Relaxed structures: F-43m CdSe(100) on Pnnm OsAs2(101)

2 cells of CdSe(100) on 1 of OsAs2(101), with [001] along [010]; the film is strained by +1.5% and +1.4% in the plane and −2.0% along its normal. The learned potential PET-MAD placed the film on the substrate, for up to three pairs of terminations. DFT then relaxed up to 6 Å on each side of the interface, with the rest of the substrate held and the rest of the film rigid, and the same atoms of each slab alone.

The interface (36 As, 16 Cd, 18 Os and 16 Se atoms), relaxed in r2SCAN+rVV10:
86
Lattice="6.1967 0 0 0 6.2004 0 0 0 60.48" pbc="T T F"
As 0.846 1.77 6.69
As 2.245 4.871 6.682
Os 3.012 2.647 7.177
Os 0.082 5.747 7.176
As 3.945 0.378 7.289
As 5.348 3.477 7.291
As 0.824 0.281 9.296
As 2.271 3.384 9.297
Os 3.107 1.085 9.728
Os 6.185 4.184 9.729
As 5.355 1.913 10.147
As 3.938 5.016 10.146
As 2.269 1.863 11.91
As 0.829 4.963 11.91
Os 0 2.668 12.361
Os 3.098 5.769 12.361
As 5.368 0.374 12.812
As 3.927 3.474 12.812
As 2.269 0.385 14.552
As 0.829 3.485 14.552
Os 0 1.19 15.003
Os 3.098 4.29 15.003
As 3.927 1.996 15.454
As 5.368 5.096 15.454
As 0.829 2.007 17.194
As 2.269 5.107 17.194
Os 3.098 2.812 17.645
Os 0 5.913 17.645
As 3.927 0.518 18.096
As 5.368 3.618 18.096
As 0.829 0.529 19.836
As 2.269 3.629 19.836
Os 3.098 1.334 20.287
Os 0 4.434 20.287
As 5.368 2.14 20.738
As 3.927 5.24 20.738
As 2.269 2.151 22.478
As 0.829 5.251 22.478
Os 0 2.956 22.929
Os 3.098 6.056 22.929
As 5.368 0.662 23.38
As 3.927 3.762 23.38
As 2.266 0.657 25.137
As 0.832 3.758 25.125
Os 0.009 1.473 25.575
Os 3.088 4.588 25.574
As 3.927 2.282 25.977
As 5.356 5.388 25.971
As 0.882 2.176 27.838
As 2.245 5.274 27.914
Os 3.192 3.058 28.132
Os 6.176 6.124 28.178
As 5.409 3.89 28.487
As 3.952 0.749 28.571
Se 2.952 1.915 30.435
Cd 0.707 0.433 30.753
Cd 4.501 4.011 31.174
Se 2.715 5.43 32.435
Se 5.976 2.268 32.525
Cd 4.341 0.731 33.955
Cd 1.332 3.834 33.998
Se 2.817 2.268 35.466
Se 5.916 5.368 35.466
Cd 1.268 0.718 36.962
Cd 4.366 3.818 36.962
Se 5.916 2.268 38.459
Se 2.817 5.368 38.459
Cd 4.366 0.718 39.955
Cd 1.268 3.818 39.955
Se 2.817 2.268 41.452
Se 5.916 5.368 41.452
Cd 1.268 0.718 42.948
Cd 4.366 3.818 42.948
Se 5.916 2.268 44.445
Se 2.817 5.368 44.445
Cd 4.366 0.718 45.942
Cd 1.268 3.818 45.942
Se 2.817 2.268 47.438
Se 5.916 5.368 47.438
Cd 1.281 0.737 48.926
Cd 4.351 3.801 48.928
Se 5.92 2.271 50.444
Se 2.817 5.373 50.438
Cd 0.897 4.206 51.85
Cd 4.749 0.346 51.851
Se 5.894 5.346 53.721

The strained slab of F-43m CdSe(100) alone (16 Cd and 16 Se atoms), relaxed in r2SCAN+rVV10:
32
Lattice="6.1967 0 0 0 6.2004 0 0 0 38.4" pbc="T T F"
Se 3.054 1.831 6.932
Cd 1.879 0.671 8.799
Cd 4.216 3.005 8.799
Se 6.146 1.837 10.219
Se 3.047 4.936 10.216
Cd 4.612 0.269 11.723
Cd 1.487 3.399 11.725
Se 3.048 1.833 13.215
Se 6.146 4.933 13.215
Cd 1.499 0.283 14.711
Cd 4.597 3.383 14.711
Se 6.146 1.833 16.208
Se 3.048 4.933 16.208
Cd 4.597 0.283 17.704
Cd 1.499 3.383 17.704
Se 3.048 1.833 19.201
Se 6.146 4.933 19.201
Cd 1.499 0.283 20.698
Cd 4.597 3.383 20.698
Se 6.146 1.833 22.194
Se 3.048 4.933 22.194
Cd 4.597 0.283 23.691
Cd 1.499 3.383 23.691
Se 3.048 1.833 25.187
Se 6.146 4.933 25.187
Cd 1.512 0.301 26.675
Cd 4.582 3.366 26.677
Se 6.151 1.835 28.193
Se 3.048 4.938 28.187
Cd 1.128 3.771 29.599
Cd 4.98 6.111 29.599
Se 6.125 4.91 31.47

The interface (36 As, 16 Cd, 18 Os and 16 Se atoms), relaxed in r2SCAN+rVV10:
86
Lattice="6.1967 0 0 0 6.2004 0 0 0 60.48" pbc="T T F"
As 0.846 1.77 7.619
As 2.245 4.871 7.611
Os 3.012 2.647 8.106
Os 0.082 5.747 8.106
As 3.945 0.378 8.219
As 5.348 3.477 8.22
As 0.824 0.281 10.226
As 2.271 3.384 10.226
Os 3.107 1.085 10.658
Os 6.185 4.184 10.659
As 5.355 1.913 11.077
As 3.938 5.016 11.076
As 2.269 1.863 12.84
As 0.829 4.963 12.84
Os 0 2.668 13.29
Os 3.098 5.769 13.29
As 5.368 0.374 13.741
As 3.927 3.474 13.741
As 2.269 0.385 15.482
As 0.829 3.485 15.482
Os 0 1.19 15.932
Os 3.098 4.29 15.932
As 3.927 1.996 16.383
As 5.368 5.096 16.383
As 0.829 2.007 18.124
As 2.269 5.107 18.124
Os 3.098 2.812 18.574
Os 0 5.913 18.574
As 3.927 0.518 19.025
As 5.368 3.618 19.025
As 0.829 0.529 20.766
As 2.269 3.629 20.766
Os 3.098 1.334 21.216
Os 0 4.434 21.216
As 5.368 2.14 21.667
As 3.927 5.24 21.667
As 2.269 2.151 23.408
As 0.829 5.251 23.408
Os 0 2.956 23.858
Os 3.098 6.056 23.858
As 5.368 0.662 24.309
As 3.927 3.762 24.309
As 2.266 0.651 26.048
As 0.835 3.745 26.066
Os 0.016 1.468 26.48
Os 3.091 4.563 26.532
As 3.942 2.278 26.919
As 5.385 5.348 26.932
As 0.82 2.256 28.755
As 2.199 5.311 28.793
Os 6.113 0.013 29.036
Os 3.116 3.072 29.125
As 3.909 0.816 29.317
As 5.387 3.866 29.597
Se 5.854 0.628 31.724
Se 2.925 3.262 31.736
Cd 0.622 4.35 31.676
Cd 4.356 5.026 33.091
Cd 1.37 1.756 33.342
Se 5.975 3.45 34.729
Se 2.939 0.256 34.787
Cd 4.457 1.849 36.25
Cd 1.358 4.949 36.25
Se 6.006 0.299 37.747
Se 2.908 3.399 37.747
Cd 1.358 1.849 39.243
Cd 4.457 4.949 39.243
Se 2.908 0.299 40.74
Se 6.006 3.399 40.74
Cd 4.457 1.849 42.236
Cd 1.358 4.949 42.236
Se 6.006 0.299 43.733
Se 2.908 3.399 43.733
Cd 1.358 1.849 45.229
Cd 4.457 4.949 45.229
Se 2.908 0.299 46.726
Se 6.006 3.399 46.726
Cd 4.457 1.849 48.222
Cd 1.358 4.949 48.222
Se 5.995 0.307 49.709
Se 2.914 3.387 49.71
Cd 1.355 1.847 51.229
Cd 4.452 4.951 51.229
Se 2.726 0.121 52.758
Cd 4.46 1.85 52.848
Se 6.187 3.584 52.751

The strained slab of F-43m CdSe(100) alone (16 Cd and 16 Se atoms), relaxed in r2SCAN+rVV10:
32
Lattice="6.1967 0 0 0 6.2004 0 0 0 34.56" pbc="T T F"
Cd 1.327 4.953 6.671
Se 5.797 0.488 6.757
Se 3.06 3.222 6.752
Cd 1.334 1.853 8.285
Cd 4.43 4.951 8.281
Se 2.872 0.293 9.803
Se 5.988 3.411 9.803
Cd 4.43 1.851 11.291
Cd 1.331 4.952 11.291
Se 5.979 0.301 12.788
Se 2.881 3.401 12.788
Cd 1.331 1.851 14.284
Cd 4.43 4.952 14.284
Se 2.881 0.301 15.781
Se 5.979 3.401 15.781
Cd 4.43 1.851 17.277
Cd 1.331 4.952 17.277
Se 5.979 0.301 18.774
Se 2.881 3.401 18.774
Cd 1.331 1.851 20.27
Cd 4.43 4.952 20.27
Se 2.881 0.301 21.767
Se 5.979 3.401 21.767
Cd 4.43 1.851 23.263
Cd 1.331 4.952 23.263
Se 5.968 0.31 24.75
Se 2.887 3.39 24.751
Cd 1.328 1.849 26.27
Cd 4.425 4.953 26.27
Se 2.699 0.123 27.799
Se 6.16 3.587 27.791
Cd 4.433 1.853 27.889
